Relaxed point defects in Ba3Na6Zr26N39 (P1)

Each is one defect in a periodic cell, named by the atoms that it adds and removes. Nearby atoms may have rearranged, and its site needn't be the most stable one. Unless it was free, the lattice is the bulk crystal's, which may come from another functional.

One interstitial H atom (Ba3HN39Na6Zr26), relaxed in r2SCAN with the lattice free:
75
Lattice="-0.0427 -0.0211 -8.8432 5.9175 -10.2627 0.0041 -11.8837 -0.0244 -8.9002" pbc="T T T"
H -9.192 -4.271 -16.689
N -5.521 -8.424 -15.703
N -6.43 -5.305 -15.701
N -10.515 -1.363 -15.672
Zr -8.214 -5.867 -14.755
Zr -4.198 -9.736 -14.717
Zr -5.062 -6.614 -14.719
Zr -6.02 -3.442 -14.711
Zr -9.172 -2.609 -14.639
N -5.996 -10.273 -13.308
N -3.722 -7.919 -13.308
N -6.913 -7.11 -13.326
N -4.623 -4.782 -13.31
N -7.816 -3.994 -13.297
N -5.545 -1.616 -13.301
N -8.722 -0.838 -13.32
Zr 0.824 -10.017 -11.86
Zr -2.334 -9.221 -11.88
Zr -3.265 -6.099 -11.903
Zr -6.482 -5.299 -11.857
Zr -4.159 -2.912 -11.905
Zr -7.347 -2.153 -11.868
Zr -10.574 -1.347 -11.907
Zr -5.541 -8.462 -11.798
Zr -0.078 -6.886 -11.802
N -4.141 -9.767 -10.919
N 1.314 -8.194 -10.887
N -1.918 -7.388 -10.909
N -8.283 -5.85 -10.899
N -2.832 -4.274 -10.932
N -5.963 -3.452 -10.928
N -9.206 -2.632 -10.925
N -3.74 -1.066 -10.922
N -6.926 -0.329 -10.912
N -5.094 -6.602 -10.839
Ba 2.896 -9.729 -8.86
Na -3.724 -7.967 -8.878
Na -6.911 -7.032 -8.877
Na 1.706 -6.35 -8.896
Na -1.292 -5.814 -8.877
Ba -4.578 -4.57 -8.885
Na 0.221 -2.971 -8.893
Na -5.607 -1.435 -8.878
Ba -8.803 -0.873 -8.883
N -2.339 -9.236 -6.86
N 3.185 -7.648 -6.886
N -0.012 -6.821 -6.859
N -3.208 -6.051 -6.923
N 2.255 -4.485 -6.895
N 0.919 -10.031 -6.848
N -0.918 -3.704 -6.833
N -4.16 -2.914 -6.819
N -7.332 -2.083 -6.847
N -1.854 -0.52 -6.744
Zr -1.833 -7.386 -5.962
Zr 1.338 -8.163 -5.906
Zr -2.737 -4.213 -5.888
Zr -0.484 -1.859 -5.909
Zr -6.844 -0.247 -5.897
Zr 4.559 -8.959 -5.834
Zr 0.402 -5.024 -5.847
Zr -3.679 -1.081 -5.838
N -0.488 -8.691 -4.471
N 1.801 -6.308 -4.456
N -1.382 -5.538 -4.475
N 2.684 -9.469 -4.447
N 0.906 -3.191 -4.426
N -2.307 -2.394 -4.447
Zr 3.144 -7.632 -3.028
Zr -0.955 -3.711 -2.975
Zr -1.83 -0.559 -3.048
Zr 2.24 -4.48 -2.896
N 4.494 -8.956 -2.061
N -0.495 -1.87 -2.1
N 0.399 -5.03 -1.953
